Relaxed surfaces of IrS2 (Pnma)

Miller indices refer to the conventional cell with roughly a = 19.8 Å, b = 3.6 Å, c = 5.6 Å. A slab's termination, or an adsorbate's site, needn't be the most stable one. Unless it was free, the lattice is the bulk crystal's, which may come from another functional.

A (101) slab (16 Ir and 32 S atoms), relaxed in r2SCAN:
48
Lattice="3.5801 0 0 0 20.7305 0 0 0 24.3652" pbc="T T F"
S 0.895 19.999 6.913
S 0.895 7.141 7.239
S 0.895 10.175 7.548
Ir 2.685 8.656 7.6
S 0.895 2.883 8.07
S 2.685 13.008 8.162
Ir 2.685 19.351 8.235
S 0.895 16.092 8.46
Ir 2.685 4.351 8.638
S 0.895 5.833 9.041
S 0.895 18.18 9.242
Ir 0.895 11.829 9.29
Ir 2.685 15.014 9.566
S 2.685 0.199 9.802
S 2.685 8.564 9.779
Ir 0.895 1.642 10.201
S 2.685 10.839 10.425
S 2.685 3.181 10.596
S 0.895 13.816 10.577
Ir 0.895 7.501 10.825
S 2.685 16.45 11.366
Ir 0.895 17.997 11.558
S 2.685 6.3 11.836
S 2.685 19.483 11.783
S 0.895 1.415 12.529
S 0.895 8.962 12.582
Ir 2.685 10.448 12.807
S 0.895 11.995 12.999
Ir 2.685 0.213 13.54
S 0.895 4.534 13.769
S 2.685 14.629 13.789
S 0.895 17.607 13.94
Ir 2.685 6.072 14.165
S 0.895 7.516 14.563
S 0.895 19.881 14.586
Ir 0.895 13.432 14.8
S 2.685 10.265 15.123
Ir 2.685 16.616 15.075
S 2.685 1.882 15.324
Ir 0.895 3.364 15.727
S 2.685 12.353 15.906
Ir 0.895 9.094 16.13
S 0.895 15.437 16.203
S 2.685 4.831 16.295
S 2.685 18.27 16.817
Ir 0.895 19.789 16.765
S 2.685 0.573 17.126
S 2.685 8.446 17.452

A (001) slab (16 Ir and 32 S atoms), relaxed in r2SCAN:
48
Lattice="3.5801 0 0 0 19.9442 0 0 0 25.3274" pbc="T T F"
S 0.895 0.14 7.132
S 0.895 4.464 7.407
S 2.685 12.949 7.737
Ir 2.685 1.43 8.025
Ir 2.685 5.834 8.153
S 2.685 17.083 8.204
S 0.895 7.307 8.508
S 0.895 2.743 8.79
Ir 0.895 13.924 8.845
Ir 0.895 18.42 8.983
S 2.685 15.31 9.522
S 2.685 19.805 9.675
S 2.685 9.873 9.754
S 2.685 5.173 10.23
Ir 0.895 8.47 10.594
S 0.895 12.809 10.768
Ir 0.895 3.866 10.953
S 0.895 17.567 11.117
S 2.685 7.208 11.45
Ir 2.685 11.534 11.51
S 2.685 2.441 11.626
Ir 2.685 16.119 11.688
S 0.895 10.133 12.305
S 0.895 14.754 12.29
S 0.895 0.161 13.022
S 0.895 4.782 13.037
Ir 2.685 6.147 13.639
S 2.685 12.414 13.702
Ir 2.685 1.562 13.817
S 2.685 17.18 13.877
S 0.895 7.595 14.211
Ir 0.895 13.838 14.375
S 0.895 2.837 14.559
Ir 0.895 18.442 14.734
S 2.685 15.145 15.098
S 2.685 19.845 15.574
S 2.685 9.833 15.653
S 2.685 5.338 15.805
Ir 0.895 8.448 16.344
Ir 0.895 3.952 16.482
S 0.895 12.715 16.538
S 0.895 17.279 16.82
S 2.685 7.111 17.124
Ir 2.685 15.806 17.174
Ir 2.685 11.403 17.303
S 2.685 2.977 17.59
S 0.895 14.436 17.921
S 0.895 10.112 18.196

A (301) slab (24 Ir and 48 S atoms), relaxed in r2SCAN with the first 26 atoms held:
72
Lattice="3.5801 0 0 0 26.1847 0 0 0 27.1719" pbc="T T F"
S 0.895 5.82 11.397
S 2.685 22.177 11.468
S 0.895 3.475 11.589
S 2.685 19.833 11.66
S 0.895 17.031 12.133
Ir 2.685 15.564 12.367
S 0.895 13.971 12.61
S 2.685 0.618 12.832
S 0.895 10.778 12.924
Ir 2.685 3.01 13
Ir 0.895 19.253 13.047
S 2.685 8.056 13.207
S 0.895 24.212 13.327
Ir 0.895 6.594 13.556
Ir 2.685 22.723 13.808
S 2.685 5.105 14.038
S 0.895 21.261 14.158
Ir 2.685 10.064 14.317
Ir 0.895 0.123 14.365
S 2.685 18.539 14.44
S 0.895 2.514 14.532
S 2.685 15.346 14.755
Ir 0.895 13.753 14.998
S 2.685 12.286 15.231
S 0.895 9.484 15.704
S 2.685 25.842 15.775
S 0.895 25.471 7.209
S 2.685 18.238 7.294
S 2.685 16.187 7.355
S 0.895 13.313 7.784
Ir 2.685 11.825 8.192
S 0.895 10.245 8.285
S 2.685 23.076 8.521
S 0.895 7.014 8.555
Ir 2.685 25.481 8.652
Ir 0.895 15.486 8.834
S 2.685 4.368 8.903
S 0.895 20.477 8.928
S 2.685 1.503 9.243
Ir 0.895 2.909 9.46
Ir 2.685 18.994 9.522
S 0.895 17.539 9.893
Ir 2.685 6.48 10.018
Ir 0.895 22.603 10.03
S 2.685 14.829 10.166
S 0.895 24.991 10.233
S 2.685 11.656 10.4
Ir 0.895 10.105 10.707
S 2.685 8.618 10.934
S 0.895 7.222 15.938
S 2.685 23.404 16.009
S 0.895 20.625 16.483
Ir 2.685 19.138 16.683
S 0.895 17.563 16.998
S 2.685 4.425 17.074
S 0.895 14.418 17.234
S 2.685 11.753 17.328
Ir 2.685 6.783 17.375
Ir 0.895 22.784 17.386
Ir 0.895 10.423 17.762
Ir 2.685 0.202 17.903
S 0.895 1.668 18.088
Ir 0.895 3.93 18.351
S 0.895 24.933 18.44
S 2.685 8.976 18.488
Ir 2.685 13.677 18.488
S 0.895 6.207 18.89
S 2.685 22.249 18.851
S 2.685 18.873 19.101
Ir 0.895 17.311 19.212
S 0.895 12.363 19.627
S 2.685 15.8 19.647

A (201) slab (24 Ir and 48 S atoms), relaxed in r2SCAN with the first 36 atoms held:
72
Lattice="3.5801 0 0 0 22.9284 0 0 0 29.7893" pbc="T T F"
Ir 0.895 10.212 11.556
S 0.895 20.708 12.079
S 0.895 0.118 12.331
S 2.685 2.959 12.393
Ir 0.895 4.444 12.439
S 2.685 6.054 12.499
S 2.685 9.249 12.79
S 0.895 15.03 12.763
S 2.685 17.668 12.763
S 0.895 11.976 13.024
Ir 2.685 13.477 12.956
Ir 2.685 19.985 13.377
Ir 0.895 16.893 14.176
S 2.685 1.974 14.529
Ir 0.895 0.473 14.598
S 0.895 4.701 14.763
S 0.895 19.211 14.79
S 2.685 21.848 14.791
S 0.895 7.897 15.054
Ir 2.685 9.506 15.115
S 0.895 10.991 15.161
S 2.685 13.832 15.223
S 2.685 16.171 15.474
Ir 2.685 3.738 15.997
Ir 0.895 13.002 16.476
S 0.895 0.569 16.999
S 0.895 2.908 17.25
S 2.685 5.749 17.312
Ir 0.895 7.234 17.358
S 2.685 8.844 17.419
S 2.685 12.039 17.71
S 0.895 17.821 17.682
S 2.685 20.458 17.683
S 0.895 14.766 17.944
Ir 2.685 16.267 17.875
Ir 2.685 22.775 18.297
S 0.895 17.412 6.956
S 0.895 12.047 7.844
S 2.685 14.793 7.774
S 0.895 9.02 8.182
Ir 2.685 10.588 8.202
Ir 2.685 17.13 8.368
Ir 0.895 14.044 9.168
S 2.685 19.167 9.409
S 2.685 22.056 9.621
S 0.895 1.776 9.756
S 0.895 16.346 9.833
Ir 0.895 20.52 9.887
S 0.895 5.12 10.101
S 0.895 8.194 10.242
Ir 2.685 6.664 10.271
S 2.685 11.023 10.334
S 2.685 13.365 10.519
Ir 2.685 0.994 11.102
Ir 0.895 19.645 19.036
S 2.685 4.798 19.275
Ir 0.895 3.396 19.429
S 0.895 7.44 19.679
S 0.895 21.978 19.722
S 2.685 1.817 19.816
S 0.895 10.636 20.038
Ir 2.685 12.244 20.056
S 0.895 13.747 20.157
S 2.685 16.607 20.153
S 2.685 18.914 20.398
Ir 2.685 6.463 20.774
Ir 0.895 15.618 21.366
S 0.895 4.977 21.653
S 2.685 8.379 22.248
Ir 0.895 9.904 22.15
S 2.685 11.47 22.372
S 2.685 15.185 22.77
